Relaxed structures: amorphous Al55Ta45 oxide

A learned potential made each cell by melting and quenching, and set its density. DFT then relaxed only the atoms.

A cell of the glass (Al14O51Ta12), relaxed in r2SCAN:
77
Lattice="10.1315 0 0 0 10.1315 0 0 0 10.1315" pbc="T T T"
Al 3 1.322 0.142
Al 5.16 3.469 0.238
O 4.479 6.943 0.31
O 9.599 9.608 0.387
O 6.791 2.933 0.676
O 4.377 9.913 0.756
O 2.056 0.216 1.247
Al 0.539 3.49 1.253
O 4.519 4.486 1.589
O 7.051 5.8 1.624
Al 8.819 6.149 1.59
Al 0.352 0.261 1.651
O 9.881 1.929 1.718
Al 7.33 9.052 1.736
O 3.797 2.024 1.783
Ta 5.379 6.418 1.938
O 9.088 4.222 1.951
O 7.618 0.629 2.131
Ta 7.897 2.524 2.065
O 5.807 8.257 2.224
O 8.441 7.872 2.42
O 1.739 3.96 2.546
Ta 3.591 0.146 2.685
Al 3.495 3.522 2.673
O 0.31 6.429 2.658
O 0.392 9.534 3.249
Al 9.843 7.925 3.424
O 6.868 2.969 3.587
O 2.353 1.114 3.68
Al 1.005 5.161 3.683
O 4.667 6.169 3.662
O 3.314 8.619 3.676
O 5.097 0.686 3.901
O 4.149 3.419 4.361
Al 1.104 0.352 4.637
O 2.408 5.516 4.708
Ta 5.708 2.099 4.912
O 9.865 4.821 4.877
Ta 3.782 7.256 5.012
O 9.753 7.569 5.128
O 9.807 1.058 5.319
Al 3.304 4.304 5.714
O 5.374 7.911 5.692
O 7.246 1.659 5.969
O 7.354 5.817 5.953
O 2.061 10.088 6.021
Ta 9.19 6.059 6.085
O 2.476 7.676 6.345
O 4.664 2.198 6.506
O 4.189 5.603 6.574
Al 6.627 7.229 6.774
Ta 8.898 1.212 6.938
O 2.257 3.54 6.941
O 8.253 7.669 7.414
Ta 1.954 9.106 7.598
O 10.095 5.347 7.655
O 0.066 9.929 7.683
O 9.73 2.654 7.832
Al 4.32 1.307 7.948
O 7.941 0.168 8.197
O 5.299 10.007 8.191
O 5.712 7.214 8.252
Ta 1.113 3.688 8.405
O 2.744 0.564 8.517
Ta 4.05 6.105 8.484
O 0.687 7.881 8.569
O 3.404 8.153 8.659
O 2.217 5.558 8.808
Ta 8.968 8.79 8.95
O 4.996 4.679 9.093
Al 0.446 6.235 9.197
O 4.361 2.208 9.441
Ta 5.165 8.786 9.553
O 1.692 2.642 9.962
O 0.336 4.622 10.015
O 9.188 6.887 10.102
O 7.08 8.754 10.085

A cell of the glass (Al16O54Ta12), relaxed in r2SCAN:
82
Lattice="10.3209 0 0 0 10.3209 0 0 0 10.3209" pbc="T T T"
O 10.275 5.647 0.052
O 2.019 4.019 0.43
Al 5.614 1.968 0.549
O 3.927 2.129 0.801
O 6.55 3.483 0.77
O 3.601 9.31 0.884
O 0.837 9.653 1.082
Al 2.4 0.349 1.208
O 6.105 0.525 1.353
Ta 4.161 7.608 1.354
O 8.462 9.542 1.515
O 5.215 5.877 1.593
O 8.111 5.574 1.688
Al 9.808 5.719 1.771
O 1.785 1.83 2.222
Al 1.84 3.588 2.185
O 10.302 7.301 2.2
Ta 6.569 4.891 2.455
O 0.299 4.394 2.637
O 2.836 7.166 2.586
Ta 6.989 9.818 2.606
O 5.563 8.363 2.668
O 2.343 9.942 3.096
Ta 0.985 8.548 3.154
O 8.124 3.476 3.385
O 2.951 4.365 3.393
O 5.703 3.407 3.659
O 7.282 0.893 3.777
O 6.64 6.047 3.929
Al 1.888 1.123 3.994
O 10.102 9.607 4.064
Al 2.698 6.099 4.188
Al 4.082 3.326 4.343
O 7.533 8.656 4.344
O 3.59 1.625 4.441
Ta 9.708 3.612 4.395
O 0.795 2.416 4.532
Al 7.074 2.448 4.545
O 1.397 7.351 4.593
O 4.247 6.66 4.776
Ta 5.813 7.654 4.806
O 9.724 5.336 5.118
Al 8.894 9.243 5.34
O 4.94 9.306 5.254
Al 3.84 0.265 5.612
O 8.638 2.692 5.72
O 2.056 0.086 5.832
O 1.981 5.328 5.754
O 4.073 3.823 6.049
O 6.119 2.151 6.051
O 9.773 7.994 6.224
Ta 0.346 6.399 6.381
O 8.486 0.133 6.526
O 6.484 7.212 6.643
Al 3.008 4.854 7.12
O 3.895 1.038 7.263
Ta 4.972 2.616 7.405
O 0.532 1.628 7.518
Ta 9.025 1.602 7.564
O 4.141 6.17 7.578
O 9.572 5.766 7.718
Ta 1.921 0.103 7.864
O 2.985 8.866 7.981
O 5.832 4.387 8.061
O 1.79 5.992 8.153
Ta 5.958 6.355 8.21
O 3.24 3.512 8.369
O 8.349 3.101 8.494
Al 3.318 7.333 8.682
O 0.561 9.447 8.657
O 5.85 2.126 9.076
O 8.864 0.633 9.309
Al 9.027 6.243 9.28
Al 6.989 3.761 9.353
O 7.393 5.617 9.351
O 5.097 7.474 9.484
O 2.205 1.048 9.625
O 8.87 7.93 9.61
Al 2.853 2.69 9.884
Al 1.628 5.534 9.893
Ta 9.617 9.507 10.213
O 2.816 6.767 10.305

A cell of the glass (Al14O51Ta12), relaxed in r2SCAN:
77
Lattice="10.1315 0 0 0 10.1315 0 0 0 10.1315" pbc="T T T"
Al 3.783 1.824 0.614
O 1.953 5.14 0.756
O 2.371 7.916 0.845
O 3.022 0.217 0.866
O 9.818 6.863 0.94
O 0.001 9.57 0.935
Al 5.898 9.654 1.134
O 7.669 9.58 1.163
O 5.425 1.279 1.433
Al 3.695 5.076 1.445
O 3.979 3.274 1.609
O 7.494 3.36 1.621
Al 1.241 6.31 2.014
O 5.311 8.394 2.12
Ta 8.955 8.521 2.272
Ta 1.91 9.46 2.256
Ta 5.831 3.081 2.393
O 5.432 5.04 2.437
O 2.881 5.982 2.825
O 7.732 7.213 2.848
O 0.732 7.985 2.822
O 1.015 0.731 3.05
O 0.141 5.455 3.185
Al 6.37 6.198 3.447
O 3.125 9.138 3.604
O 8.922 9.718 3.636
Al 4.772 8.582 3.72
O 5.697 2.799 4.202
O 4.943 6.9 4.383
O 5.873 9.787 4.378
O 7.441 5.271 4.515
Al 3.419 5.892 4.504
Ta 10.053 0.856 4.728
Ta 9.26 5.713 4.705
O 1.005 2.487 4.898
O 3.472 4.163 5.011
O 8.386 1.245 5.489
O 9.454 7.345 5.495
O 2.161 6.107 5.743
Al 4.882 3.169 5.821
O 0.553 9.707 5.831
Ta 6.682 0.187 5.927
O 10.089 4.586 5.964
Ta 1.732 3.771 6.056
O 3.381 2.338 6.55
O 6 1.905 6.651
O 7.81 8.942 6.734
Al 9.596 8.611 6.829
O 5.197 4.396 7.087
O 5.441 9.52 7.09
O 1.049 2.44 7.448
Al 1.842 6.425 7.431
O 1.941 4.726 7.946
O 0.218 7.082 7.944
O 6.077 6.903 8.022
Ta 2.58 1.62 8.11
Al 6.542 8.639 8.228
O 9.798 9.796 8.229
O 3.046 7.331 8.313
Al 6.075 1.8 8.427
O 2.449 9.912 8.367
Ta 5.811 5.201 8.656
O 7.078 0.392 8.862
O 4.412 1.732 9.044
O 6.751 3.296 9.035
O 8.073 8.048 9.216
Ta 9.125 6.514 9.424
O 9.768 4.509 9.548
Ta 3.318 8.658 9.54
Al 1.38 4.138 9.566
Ta 8.893 0.182 9.725
O 7.55 5.438 9.707
O 5.206 8.942 9.705
O 2.227 2.558 9.8
O 9.055 1.99 9.953
O 4.54 5.326 9.987
Al 8.215 3.589 10.077

A cell of the glass (Al14O51Ta12), relaxed in r2SCAN:
77
Lattice="10.1315 0 0 0 10.1315 0 0 0 10.1315" pbc="T T T"
Al 6.7 8.499 0.188
Ta 1.922 9.141 0.171
O 7.709 9.858 0.23
O 1.531 2.941 0.543
O 4.553 2.896 0.521
O 7.332 6.785 0.492
Al 8.294 1.279 0.599
O 3.386 0.438 0.739
O 4.913 5.543 0.818
Ta 0.834 4.572 1.131
O 7.199 2.554 1.151
O 2.983 8.22 1.627
O 5.593 8.351 1.558
O 0.982 9.849 1.945
O 9.341 1.729 2.046
O 2.14 5.524 1.977
Ta 6.12 6.265 2.037
Al 4.306 9.512 2.096
Ta 5.501 2.659 2.225
O 9.494 4.413 2.228
O 5.222 0.896 2.441
Al 8.23 3.24 2.509
O 6.759 4.537 2.514
Al 2.957 6.843 2.732
Ta 0.54 0.891 3.293
O 4.303 3.508 3.344
O 7.503 6.962 3.337
O 4.591 6.393 3.445
O 2.026 1.947 3.501
O 7.26 2.421 3.812
O 3.923 9.268 3.879
O 2.119 7.321 4.192
O 9.085 0.156 4.385
Al 3.124 3.091 4.573
O 9.773 2.529 4.664
O 1.677 4.074 4.93
O 1.299 9.841 5.011
Ta 7.899 6.65 5.105
Al 4.617 5.929 5.226
Ta 2.857 8.68 5.213
Ta 8.049 1.535 5.342
O 9.215 5.342 5.384
O 3.861 1.817 5.568
O 8.516 8.215 5.747
O 6.26 6.158 5.82
O 6.505 0.65 5.85
Ta 0.193 3.841 5.918
O 3.89 4.47 5.862
Al 9.888 9.341 5.905
O 3.706 7.117 6.215
O 8.143 3.019 6.651
O 4.277 9.299 6.785
O 9.344 0.568 6.899
Ta 4.835 1.009 6.863
O 0.719 8.172 6.953
O 1.354 5.479 7.305
O 0.728 2.813 7.407
Al 3.073 4.932 7.384
Al 4.343 7.72 7.932
O 8.595 6.478 8.001
O 5.925 2.012 8.063
O 3.414 1.165 8.192
Al 10.095 1.459 8.23
Ta 0.283 6.819 8.213
Al 7.348 2.986 8.267
O 4.201 5.941 8.351
O 3.338 3.72 8.714
O 6.043 7.805 8.718
O 6.562 4.555 8.862
Al 7.077 6.287 8.9
O 3.085 8.433 9.027
O 8.709 2.125 9.181
O 1.178 0.679 9.365
Al 4.754 4.574 9.479
O 0.508 8.029 9.715
Ta 2.972 2 9.766
O 0.364 5.47 9.753

A cell of the glass (Al16O54Ta12), relaxed in r2SCAN:
82
Lattice="10.3209 0 0 0 10.3209 0 0 0 10.3209" pbc="T T T"
O 0.353 10.067 0.04
O 4.257 2.004 0.179
O 2.252 4.298 0.236
O 5.077 4.476 0.169
O 1.51 7.084 0.322
Ta 0.778 5.314 0.504
O 8.198 8.64 0.535
Al 8.574 2.89 0.608
O 6.001 0.045 0.806
O 8.484 1.144 0.901
Al 3.655 3.561 1.036
O 3.184 9.873 1.004
O 9.985 3.765 1.348
Ta 6.126 5.416 1.53
O 6.09 7.271 1.665
Al 6.815 8.935 1.681
O 7.437 3.855 1.822
Ta 9.741 10.019 1.793
Ta 4.423 0.83 1.917
O 4.036 5.093 2.137
O 2.961 2.329 2.201
O 0.444 8.586 2.405
O 0.274 5.833 2.483
O 0.411 0.944 2.751
O 5.468 2.26 2.78
O 8.093 9.455 2.909
Al 10.112 4.215 3.071
O 5.596 9.773 3.135
Al 1.87 1.68 3.512
O 6.068 5.198 3.468
Al 0.785 7.254 3.45
O 3.343 0.383 3.585
Ta 6.943 3.142 3.703
Ta 4.124 5.96 3.843
O 2.416 6.675 3.794
O 7.77 1.518 4.02
O 1.109 3.45 3.96
O 8.723 4.149 4.112
Al 7.111 10.239 4.236
O 4.827 7.644 4.332
Ta 4.3 9.409 4.827
O 10.27 7.614 4.978
O 4.077 4.762 5.275
O 1.69 1.551 5.395
O 5.679 0.286 5.497
O 6.704 3.566 5.504
O 2.515 9.347 5.545
Al 1.083 3.187 5.722
O 7.649 9.235 5.751
Al 8.237 4.385 5.895
O 8.039 6.16 5.903
Ta 8.836 7.766 6.135
O 9.89 3.696 6.465
O 4.71 8.778 6.746
Ta 1.921 0.21 6.938
O 2.129 3.909 6.955
Ta 3.74 4.805 7.12
Al 6.167 9.776 7.144
O 0.221 0.659 7.512
O 3.274 6.518 7.461
O 3.142 1.257 7.803
O 7.959 4.29 7.776
O 5.547 5.803 7.89
O 9.264 7.919 7.929
Al 4.838 7.506 8.036
O 4.798 3.425 8.129
Al 9.636 3.856 8.215
O 6.551 8.351 8.273
O 5.824 0.713 8.415
O 2.008 9.179 8.353
O 8.236 0.04 8.838
Al 4.485 1.786 8.753
Ta 6.448 4.447 8.948
Al 9.837 0.758 9.128
Al 8.098 8.582 9.116
O 10.227 5.17 9.215
O 9.656 2.523 9.335
O 4.038 7.923 9.589
O 7.071 2.713 9.776
Al 7.014 0.887 9.878
Ta 2.436 8.662 10.083
O 7.307 5.539 10.203

A cell of the glass (Al14O51Ta12), relaxed in r2SCAN:
77
Lattice="10.1315 0 0 0 10.1315 0 0 0 10.1315" pbc="T T T"
Al 0.018 1.473 0.25
O 5.081 8.856 0.287
Al 1.799 7.12 0.353
O 0.9 5.64 0.505
O 8.811 2.703 0.605
Ta 9.567 4.509 0.718
O 8.851 0.433 1.096
Al 7.338 1.639 1.052
Al 5.287 4.611 1.149
O 1.345 0.824 1.207
Al 4.33 7.675 1.443
O 6.518 3.403 1.812
O 3.706 4.107 1.818
O 5.371 6.243 1.846
O 2.502 7.714 1.889
O 10.092 8.27 2.143
O 6.692 0.477 2.243
O 8.759 4.95 2.29
O 7.453 7.839 2.285
Ta 8.533 9.285 2.477
O 3.724 0.676 2.642
O 1.188 2.952 2.67
Ta 1.96 1.137 2.917
O 4.951 8.392 3.012
Al 7.429 4.174 3.186
Al 5.253 10.126 3.153
Ta 2.627 4.171 3.312
O 1.315 5.607 3.327
Al 6.202 7.142 3.349
Ta 1.213 7.472 3.473
O 1.044 9.906 3.913
O 6.505 5.441 4.084
O 8.453 9.92 4.273
O 2.87 2.475 4.365
O 8.267 3.267 4.449
O 3.683 5.084 4.571
O 9.803 7.573 4.721
O 5.602 0.446 4.849
O 2.473 7.739 4.766
O 6.826 7.948 4.996
O 5.41 3.064 5.122
Al 5.262 4.77 5.222
Al 9.987 9.696 5.31
Al 8.335 7.375 5.705
Al 6.938 9.723 5.742
O 10.001 1.333 5.751
Ta 4.196 1.714 5.811
O 3.3 0.079 5.871
Ta 8.783 2.625 6.082
Al 2.649 8.683 6.214
O 7.528 1.225 6.581
O 8.663 8.944 6.594
O 0.967 9.063 6.696
O 10.095 3.826 6.936
O 5.387 5.3 6.928
O 8.087 6.104 6.895
O 2.513 2.42 7.028
O 3.536 7.642 7.33
O 6.051 9.495 7.398
O 4.917 1.906 7.512
O 7.438 3.416 7.709
Al 6.56 1.827 7.966
Ta 1.526 3.572 7.953
O 2.652 5.069 8.038
Ta 7.058 5.274 8.223
Ta 4.184 6.241 8.287
Ta 9.897 9.07 8.293
O 6.065 7.068 8.654
O 10.038 0.682 8.779
Ta 6.404 9.015 9.122
O 8.259 8.611 9.245
O 0.953 8.098 9.309
O 6.756 1.022 9.538
O 5.486 4.755 9.491
O 8.385 5.279 9.612
O 0.847 3.068 9.66
O 3.508 6.779 10.001
